Relaxed structures from a DFT study of Cl on O's site in amorphous InGaZnO4

They can include metastable forms and reference structures, such as a clean host or a free molecule. Learned potentials proposed many of the starting structures, and made any amorphous part.

A periodic cell (ClGa24In24O95Zn24, charge +1), relaxed in r2SCAN:
168
Lattice="12.9342 0 0 0 12.9342 0 0 0 12.9342" pbc="T T T"
O 1.084 1.385 0.027
O 2.055 4.37 0.139
O 0.452 11.267 0.096
O 12.084 3.279 0.198
O 11.576 8.56 0.186
In 7.755 8.736 0.196
In 10.274 11.824 0.224
O 5.364 11.269 0.435
In 10.217 4.081 0.56
O 8.219 5.238 0.722
O 8.83 2.562 0.934
Zn 3.86 3.772 0.866
O 10.854 6.064 0.944
O 0.985 6.915 0.882
Zn 7.094 3.634 1.079
O 2.713 9.53 1.065
Zn 7.143 11.39 1.256
O 11.012 0.357 1.431
Ga 1.597 10.938 1.53
Zn 2.202 1.318 1.589
Zn 12.19 1.948 1.591
O 4.639 7.502 1.566
O 9.05 8.091 1.829
Ga 10.758 8.85 1.81
In 4.668 9.793 1.775
O 2.745 12.387 1.773
O 7.801 0.055 1.949
O 6.729 9.519 1.941
Zn 12.465 6.315 2.009
In 2.533 7.591 1.974
Ga 8.871 6.259 2.114
O 10.497 10.634 2.197
O 5.619 3.92 2.324
O 3.008 2.84 2.524
In 9.439 1.345 2.649
O 10.788 2.985 2.677
O 0.46 0.975 2.78
Zn 12.047 12.283 2.821
In 5.254 5.903 2.953
O 0.461 10.862 2.973
O 11.807 7.967 3.071
O 5.06 0.62 3.159
O 3.094 5.892 3.205
O 7.255 6.468 3.181
O 0.015 4.954 3.253
Zn 4.782 2.548 3.379
Ga 3.625 12.406 3.376
Ga 6.813 0.319 3.469
Zn 7.412 8.48 3.459
In 1.873 4.195 3.624
O 4.12 10.664 3.648
O 9.728 5.733 3.678
O 2.33 8.624 3.737
O 10.432 12.899 4.084
O 7.807 1.635 4.178
In 11.292 4.2 4.28
In 0.381 9.176 4.259
In 9.951 10.837 4.338
Cl 7.316 11.231 4.389
Ga 0.913 1.079 4.532
O 9.065 8.859 4.624
O 2.687 0.371 4.717
In 10.642 7.429 4.819
Zn 7.865 5.54 4.879
O 0.983 2.836 4.99
Zn 2.357 6.737 5.046
O 6.212 8.611 5.032
O 5.43 5.847 5.13
Ga 3.355 9.587 5.068
O 11.594 9.783 5.208
O 5.016 2.752 5.346
O 0.515 7.279 5.283
O 12.788 0.089 5.643
O 2.738 4.773 5.702
O 10.986 2.802 5.846
O 11.057 5.612 5.905
O 5.884 0.09 6.037
O 8.004 3.946 5.961
Ga 4.553 4.473 5.97
O 3.521 7.945 5.978
O 1.666 10.077 5.987
In 10.763 0.646 6.149
In 7.082 2.038 6.146
Ga 5.27 7.503 6.111
Zn 7.85 8.566 6.194
In 4.003 0.979 6.264
O 4.354 10.553 6.341
O 8.014 6.644 6.487
O 10.034 11.466 6.455
Ga 6.035 11.25 6.588
Zn 0.992 11.877 6.577
Ga 9.593 3.535 6.824
In 1.453 3.439 6.917
In 12.631 6.499 6.991
O 10.887 7.998 7.03
Ga 11.166 9.906 7.042
O 8.979 1.689 7.108
O 7.33 10.105 7.293
O 2.695 12.554 7.475
O 3.281 2.462 7.62
O 5.305 4.661 7.657
Zn 9.633 6.612 7.694
Ga 1.279 9.353 7.702
O 5.639 7.617 7.948
O 12.777 10.654 7.864
Zn 8.777 11.284 7.923
O 0.641 1.818 7.973
O 0.54 4.904 7.964
Ga 3.659 11.065 8.008
O 6.003 1.829 8.091
O 9.683 4.692 8.298
O 0.716 7.767 8.269
In 6.942 5.971 8.358
O 10.99 0.46 8.503
Ga 4.809 3.133 8.532
O 5.39 11.434 8.507
Zn 2.143 0.995 8.785
O 2.646 9.828 8.841
O 10.268 10.211 8.761
O 8.33 7.53 8.933
Zn 9.157 1.216 9.013
Zn 6.109 0.226 9.1
In 6.313 9.203 9.131
O 8.012 12.583 9.094
Ga 12.297 1.601 9.252
In 11.673 11.602 9.546
Zn 0.357 4.445 9.8
O 11.735 3.214 9.873
Ga 10.039 4.004 10.012
Zn 0.144 7.537 10.07
In 9.555 8.706 10.108
O 0.101 0.107 10.203
O 7.058 5.158 10.244
O 8.945 2.579 10.287
O 4.442 3.358 10.27
O 3.014 0.71 10.42
O 7.8 9.864 10.373
O 11.223 7.51 10.453
O 1.454 3.053 10.7
O 4.913 9.623 10.711
O 0.541 5.905 11.028
O 0.783 9.136 10.988
In 2.841 9.191 10.967
Ga 3.14 2.406 11.122
In 7.937 11.773 11.067
O 5.927 12.679 11.1
Zn 5.899 4.118 11.322
O 11.142 10.796 11.437
O 10.027 5.077 11.508
O 2.961 11.202 11.627
Ga 4.784 11.262 11.625
Zn 7.966 6.051 11.684
In 1.518 12.695 11.716
O 9.3 0.162 11.787
O 3.181 7.247 11.921
O 9.102 7.672 11.946
Zn 8.509 1.9 12.045
Ga 10.791 6.862 12.152
O 6.456 7.467 12.164
Ga 12.549 9.81 12.199
Zn 5.445 1.18 12.33
O 6.669 2.611 12.342
Ga 0.782 3.154 12.421
Ga 1.746 6.056 12.362
Ga 4.858 6.843 12.683
O 3.817 2.02 12.817
O 4.961 5.035 12.805
O 8.448 10.713 12.903

A periodic cell (ClGa24In24O95Zn24, charge +1), relaxed in HSE06:
168
Lattice="12.9342 0 0 0 12.9342 0 0 0 12.9342" pbc="T T T"
O 1.094 1.393 0.021
O 0.471 11.263 0.099
O 12.075 3.273 0.2
O 2.029 4.383 0.151
O 11.574 8.586 0.207
In 7.759 8.702 0.235
In 10.235 11.816 0.224
In 10.217 4.095 0.522
O 5.352 11.269 0.466
O 8.238 5.24 0.732
O 8.853 2.572 0.927
Zn 3.831 3.773 0.857
O 10.875 6.058 0.926
O 1.005 6.914 0.904
Zn 7.105 3.641 1.079
O 2.733 9.533 1.092
Zn 7.151 11.375 1.241
O 10.993 0.338 1.425
Ga 1.605 10.934 1.533
Zn 2.173 1.316 1.607
Zn 12.157 1.945 1.596
O 4.636 7.498 1.588
O 9.06 8.068 1.838
Ga 10.757 8.852 1.827
In 4.677 9.79 1.797
O 2.731 12.392 1.797
O 7.811 0.04 1.944
Zn 12.472 6.305 2.015
In 2.54 7.599 1.99
O 6.73 9.511 1.951
Ga 8.858 6.245 2.136
O 10.463 10.627 2.2
O 5.623 3.931 2.328
O 2.993 2.85 2.529
In 9.439 1.341 2.643
O 10.776 2.969 2.698
O 0.442 0.982 2.79
Zn 12.045 12.276 2.809
In 5.247 5.897 2.959
O 0.448 10.84 2.956
O 11.797 7.964 3.089
O 5.064 0.622 3.161
O 3.091 5.893 3.213
O 7.245 6.462 3.189
O 0.006 4.94 3.273
Ga 6.815 0.316 3.445
Zn 4.774 2.554 3.371
Ga 3.632 12.407 3.38
Zn 7.415 8.475 3.475
In 1.869 4.203 3.633
O 9.724 5.729 3.689
O 2.324 8.634 3.741
O 4.119 10.665 3.652
O 10.424 12.886 4.083
O 7.803 1.621 4.166
In 11.273 4.196 4.281
In 0.378 9.171 4.261
In 9.96 10.835 4.345
Cl 7.316 11.241 4.387
Ga 0.915 1.088 4.533
O 9.079 8.866 4.63
O 2.692 0.38 4.71
In 10.634 7.425 4.812
Zn 7.846 5.525 4.895
O 1.022 2.835 5.003
O 6.227 8.623 5.045
O 5.422 5.857 5.133
Zn 2.381 6.737 5.055
Ga 3.345 9.586 5.069
O 11.621 9.832 5.205
O 5.02 2.761 5.344
O 0.54 7.282 5.278
O 12.79 0.112 5.649
O 2.751 4.774 5.706
O 10.973 2.782 5.822
O 8.01 3.91 5.946
O 11.069 5.626 5.902
O 5.861 0.092 6.04
Ga 4.561 4.479 5.978
O 3.546 7.951 5.974
O 1.67 10.074 6.003
In 10.76 0.629 6.131
In 7.079 2.02 6.129
Ga 5.29 7.513 6.116
In 3.997 0.998 6.245
Zn 7.863 8.565 6.205
O 4.348 10.555 6.333
O 7.988 6.636 6.49
Ga 6.029 11.246 6.538
O 10.035 11.459 6.461
Zn 0.973 11.869 6.569
Ga 9.583 3.475 6.817
In 1.469 3.447 6.919
In 12.653 6.51 6.969
O 10.895 8.003 6.983
Ga 11.173 9.905 7.035
O 8.973 1.643 7.084
O 7.316 10.125 7.273
O 2.691 12.569 7.455
O 3.298 2.468 7.606
Zn 9.672 6.519 7.62
O 5.312 4.678 7.662
Ga 1.275 9.364 7.719
O 0.554 4.917 7.941
O 12.777 10.66 7.869
Zn 8.779 11.255 7.939
O 0.653 1.85 7.992
O 5.68 7.677 7.956
Ga 3.635 11.079 7.977
O 6.013 1.827 8.079
O 9.731 4.613 8.275
O 0.689 7.784 8.265
In 6.937 6.018 8.393
O 11 0.462 8.507
Ga 4.83 3.136 8.519
O 5.369 11.419 8.496
Zn 2.15 0.997 8.774
O 2.653 9.84 8.842
O 10.287 10.196 8.767
O 8.475 7.363 8.938
Zn 9.157 1.201 9.002
Zn 6.116 0.216 9.088
In 6.195 9.336 9.103
O 8.009 12.571 9.1
Ga 12.304 1.602 9.255
In 11.668 11.605 9.545
Zn 0.388 4.448 9.783
O 11.764 3.212 9.896
Ga 10.066 3.987 10.007
Zn 0.15 7.549 10.079
In 9.539 8.665 10.069
O 0.098 0.1 10.196
O 8.985 2.558 10.289
O 4.449 3.319 10.254
O 7.012 5.175 10.252
O 7.798 9.857 10.251
O 2.988 0.704 10.421
O 11.243 7.567 10.507
O 1.467 3.067 10.717
O 4.891 9.654 10.744
O 0.589 5.916 11.003
O 0.787 9.15 11.002
In 2.83 9.217 10.991
In 7.917 11.729 11.048
Ga 3.136 2.395 11.116
O 5.92 12.665 11.106
Zn 5.86 4.128 11.33
O 10.018 5.084 11.489
O 11.161 10.848 11.454
Zn 7.978 6.059 11.655
O 2.944 11.219 11.654
Ga 4.758 11.285 11.668
In 1.495 12.702 11.716
O 9.227 0.126 11.814
O 3.181 7.274 11.937
O 9.092 7.688 11.94
Zn 8.508 1.896 12.043
Ga 10.781 6.897 12.17
O 6.454 7.469 12.203
Ga 12.54 9.825 12.201
Zn 5.46 1.202 12.315
O 6.676 2.63 12.343
Ga 0.776 3.159 12.426
Ga 1.75 6.069 12.367
Ga 4.851 6.852 12.697
O 3.826 2.03 12.8
O 4.927 5.048 12.808
O 8.422 10.67 12.868

A periodic cell (ClGa24In24O95Zn24, charge -1), relaxed in r2SCAN:
168
Lattice="12.9342 0 0 0 12.9342 0 0 0 12.9342" pbc="T T T"
O 1.096 1.353 0.035
O 12.049 3.202 0.147
O 8.494 10.849 0.119
O 0.408 11.227 0.12
In 10.365 11.77 0.106
O 2.042 4.327 0.182
O 11.668 8.446 0.313
In 7.754 8.903 0.281
O 5.458 11.155 0.272
In 10.21 4.059 0.602
O 8.247 5.269 0.785
Zn 3.887 3.733 0.851
O 1.034 6.877 0.907
O 8.802 2.546 1.019
O 10.875 6.016 0.988
Zn 7.068 3.718 1.095
O 2.744 9.549 1.095
Zn 7.132 11.908 1.087
O 10.905 0.332 1.403
Zn 12.193 1.867 1.531
Ga 1.612 10.939 1.54
Zn 2.26 1.302 1.555
O 4.647 7.532 1.622
In 4.74 9.856 1.738
O 2.782 12.379 1.764
O 9.086 8.118 1.882
Ga 10.79 8.847 1.883
Zn 12.49 6.336 2.028
In 2.556 7.619 1.987
O 6.734 9.508 2.029
Ga 8.885 6.299 2.172
O 10.585 10.629 2.296
O 5.603 3.955 2.358
O 3.033 2.804 2.524
In 9.485 1.414 2.738
O 10.857 2.994 2.685
O 0.421 0.905 2.753
Zn 11.993 12.216 2.796
In 5.256 5.937 2.988
O 0.492 10.86 2.996
Ga 6.808 0.178 3.058
O 11.834 7.947 3.138
O 3.097 5.894 3.226
O 7.266 6.484 3.238
O 0.048 4.975 3.284
O 5.035 0.61 3.398
Zn 4.836 2.534 3.384
Ga 3.608 12.384 3.401
Zn 7.395 8.52 3.523
In 1.899 4.175 3.605
O 4.088 10.637 3.627
O 9.752 5.745 3.723
O 2.293 8.588 3.765
O 7.704 1.525 3.955
O 10.417 12.911 4.101
In 11.321 4.228 4.304
In 0.371 9.188 4.308
In 9.939 10.819 4.404
Ga 0.87 1.042 4.505
Cl 7.377 11.293 4.532
O 2.624 0.329 4.719
O 9.069 8.824 4.686
Zn 7.856 5.56 4.92
In 10.669 7.439 4.897
O 0.98 2.807 4.961
Zn 2.336 6.725 5.048
O 6.238 8.62 5.124
Ga 3.329 9.572 5.059
O 5.439 5.868 5.165
O 0.509 7.285 5.35
O 11.572 9.746 5.274
O 5.031 2.759 5.358
O 12.771 0.082 5.66
O 2.751 4.743 5.691
O 10.966 2.818 5.847
O 8.013 3.88 5.835
In 7.073 1.954 6.027
Ga 4.572 4.478 5.987
O 11.08 5.608 5.951
O 3.51 7.931 5.982
O 1.659 10.066 5.993
O 5.876 0.075 6.215
In 10.771 0.653 6.189
In 3.993 0.941 6.202
Ga 5.256 7.521 6.167
Zn 7.883 8.533 6.264
O 4.345 10.555 6.287
O 10.055 11.481 6.488
O 8.036 6.603 6.582
Ga 6.055 11.175 6.572
Zn 0.937 11.862 6.646
Ga 9.55 3.542 6.815
In 1.475 3.409 6.889
O 8.938 1.688 7.057
In 12.638 6.488 7.051
O 10.893 8.001 7.127
Ga 11.188 9.94 7.14
O 7.371 10.073 7.34
O 2.695 12.525 7.464
O 3.308 2.42 7.595
O 5.276 4.705 7.686
Ga 1.23 9.35 7.724
Zn 9.632 6.663 7.846
O 12.786 10.643 7.883
Zn 8.761 11.313 7.931
O 0.65 1.819 7.981
O 0.6 4.88 7.962
O 5.638 7.666 7.992
Ga 3.659 11.018 7.969
O 6.112 1.918 8.096
O 9.622 4.675 8.33
O 0.734 7.741 8.325
O 10.96 0.568 8.444
In 6.924 6.038 8.413
Ga 4.838 3.125 8.515
O 5.394 11.329 8.467
Zn 2.171 0.99 8.743
O 2.635 9.806 8.823
O 10.238 10.269 8.814
Zn 6.041 0.213 8.948
Zn 9.091 1.248 8.988
O 8.326 7.645 9.028
O 7.956 12.617 9.054
In 6.394 9.247 9.197
Ga 12.292 1.617 9.252
Zn 0.43 4.411 9.797
O 11.751 3.253 9.854
In 11.256 11.822 9.854
Ga 10.046 3.998 10.051
Zn 0.107 7.474 10.105
O 4.387 3.372 10.236
O 12.897 0.123 10.271
O 7.019 5.284 10.297
In 9.589 8.82 10.255
O 2.92 0.669 10.412
O 8.997 2.538 10.361
O 11.187 7.45 10.495
O 7.802 9.971 10.53
O 1.487 3.02 10.724
O 4.896 9.608 10.678
O 5.67 12.73 10.838
In 2.871 9.15 10.925
O 0.59 5.851 11.047
Ga 3.182 2.33 11.138
O 0.852 8.967 11.088
In 7.874 11.962 11.111
O 9.868 12.74 11.207
Zn 5.765 4.272 11.292
O 11.147 10.437 11.489
Ga 4.733 11.302 11.521
O 9.991 5.067 11.552
O 2.902 11.158 11.625
In 1.459 12.652 11.679
Zn 7.939 6.133 11.77
O 3.203 7.245 11.943
Zn 8.396 1.979 12.076
O 9.109 7.737 12.056
Ga 10.766 6.852 12.218
Zn 5.675 1.209 12.309
O 6.631 2.92 12.32
O 6.484 7.537 12.275
Ga 12.63 9.664 12.269
Ga 0.781 3.129 12.422
Ga 1.794 6.026 12.384
O 7.448 0.38 12.651
Ga 4.872 6.915 12.741
O 3.924 1.976 12.803
O 4.879 5.111 12.846

A periodic cell (ClGa24In24O95Zn24, charge -1), relaxed in HSE06:
168
Lattice="12.9342 0 0 0 12.9342 0 0 0 12.9342" pbc="T T T"
O 1.103 1.359 0.033
O 8.475 10.824 0.087
O 0.446 11.227 0.133
In 10.324 11.779 0.101
O 12.048 3.2 0.159
O 2.025 4.343 0.183
O 11.666 8.47 0.33
In 7.764 8.879 0.317
O 5.432 11.156 0.29
In 10.213 4.074 0.57
Zn 3.865 3.734 0.837
O 8.264 5.269 0.796
O 1.053 6.877 0.922
O 8.832 2.552 1.01
O 10.896 6.012 0.969
Zn 7.077 3.72 1.089
O 2.764 9.55 1.122
Zn 7.125 11.904 1.063
O 10.884 0.313 1.407
Zn 12.163 1.866 1.544
Zn 2.214 1.296 1.59
O 4.642 7.513 1.634
Ga 1.627 10.936 1.557
In 4.748 9.852 1.751
O 2.772 12.386 1.792
O 9.098 8.099 1.887
Ga 10.794 8.847 1.903
Zn 12.499 6.325 2.032
In 2.565 7.622 1.998
O 6.729 9.486 2.035
Ga 8.871 6.289 2.193
O 10.563 10.618 2.324
O 5.603 3.963 2.355
O 3.013 2.817 2.527
In 9.491 1.418 2.746
O 10.852 2.985 2.708
O 0.408 0.909 2.767
Zn 11.985 12.201 2.793
In 5.25 5.928 2.992
O 0.485 10.841 2.993
Ga 6.816 0.178 3.054
O 3.093 5.892 3.234
O 7.256 6.475 3.245
O 11.833 7.939 3.152
O 0.042 4.961 3.301
O 5.045 0.618 3.374
Zn 4.817 2.542 3.375
Ga 3.627 12.389 3.406
Zn 7.395 8.514 3.541
In 1.895 4.181 3.619
O 4.093 10.639 3.625
O 9.748 5.743 3.733
O 2.292 8.595 3.763
O 7.72 1.512 3.953
O 10.413 12.904 4.112
In 11.306 4.231 4.308
In 0.373 9.183 4.312
In 9.946 10.815 4.423
Ga 0.88 1.047 4.512
Cl 7.391 11.289 4.529
O 2.642 0.344 4.716
O 9.078 8.82 4.699
Zn 7.854 5.545 4.929
In 10.672 7.446 4.897
O 1.008 2.803 4.974
Zn 2.356 6.726 5.053
O 6.248 8.622 5.139
Ga 3.328 9.572 5.051
O 5.422 5.874 5.163
O 11.584 9.753 5.273
O 5.033 2.764 5.352
O 0.533 7.293 5.354
O 12.78 0.101 5.67
O 2.756 4.74 5.696
O 10.953 2.812 5.835
O 8.013 3.851 5.826
O 11.096 5.629 5.94
In 7.071 1.941 6.014
Ga 4.573 4.479 5.988
O 3.526 7.939 5.975
O 1.67 10.061 5.991
O 5.865 0.072 6.184
In 10.774 0.644 6.186
In 3.999 0.955 6.198
Ga 5.264 7.522 6.168
Zn 7.888 8.526 6.279
O 4.347 10.555 6.273
Ga 6.053 11.176 6.544
O 10.065 11.47 6.501
O 8.007 6.586 6.587
Zn 0.929 11.849 6.637
Ga 9.536 3.502 6.813
In 1.48 3.411 6.893
O 8.933 1.661 7.043
In 12.656 6.492 7.035
O 10.897 8 7.11
Ga 11.2 9.934 7.144
O 7.362 10.086 7.331
O 2.698 12.53 7.449
O 3.311 2.423 7.579
O 5.28 4.71 7.683
Ga 1.239 9.341 7.718
Zn 9.647 6.608 7.794
O 0.601 4.883 7.944
O 12.801 10.628 7.866
Ga 3.645 11.019 7.939
O 0.658 1.842 8.003
O 5.651 7.697 7.996
Zn 8.769 11.288 7.952
O 6.087 1.9 8.064
O 9.648 4.632 8.313
O 0.715 7.747 8.322
O 10.966 0.571 8.447
In 6.915 6.073 8.435
O 5.378 11.327 8.445
Ga 4.842 3.128 8.499
Zn 2.177 0.986 8.731
O 2.644 9.801 8.81
O 10.267 10.268 8.835
Zn 6.043 0.206 8.948
Zn 9.094 1.238 8.985
O 8.389 7.579 9.002
O 7.953 12.614 9.052
In 6.322 9.324 9.169
Ga 12.295 1.619 9.259
Zn 0.446 4.416 9.788
O 11.763 3.253 9.867
In 11.24 11.836 9.879
Ga 10.056 3.99 10.048
Zn 0.11 7.493 10.115
O 4.394 3.345 10.218
In 9.562 8.788 10.218
O 12.882 0.124 10.283
O 6.987 5.306 10.301
O 2.892 0.673 10.415
O 9.01 2.533 10.357
O 7.802 9.98 10.435
O 11.196 7.496 10.534
O 1.491 3.035 10.739
O 4.88 9.624 10.686
O 5.658 12.715 10.834
In 2.863 9.165 10.926
O 0.624 5.867 11.026
Ga 3.175 2.329 11.13
O 0.856 8.978 11.108
In 7.861 11.944 11.093
O 9.838 12.733 11.204
Zn 5.748 4.264 11.29
O 9.983 5.075 11.538
O 11.175 10.496 11.532
Ga 4.713 11.309 11.542
O 2.889 11.167 11.619
In 1.446 12.657 11.685
Zn 7.939 6.14 11.764
O 3.208 7.264 11.949
O 9.1 7.755 12.048
Zn 8.398 1.971 12.075
Ga 10.759 6.887 12.235
Zn 5.679 1.218 12.292
O 6.641 2.923 12.318
O 6.485 7.541 12.312
Ga 12.636 9.683 12.287
Ga 0.78 3.132 12.431
Ga 1.797 6.04 12.382
O 7.445 0.365 12.622
Ga 4.869 6.916 12.748
O 3.932 1.992 12.781
O 4.862 5.115 12.834
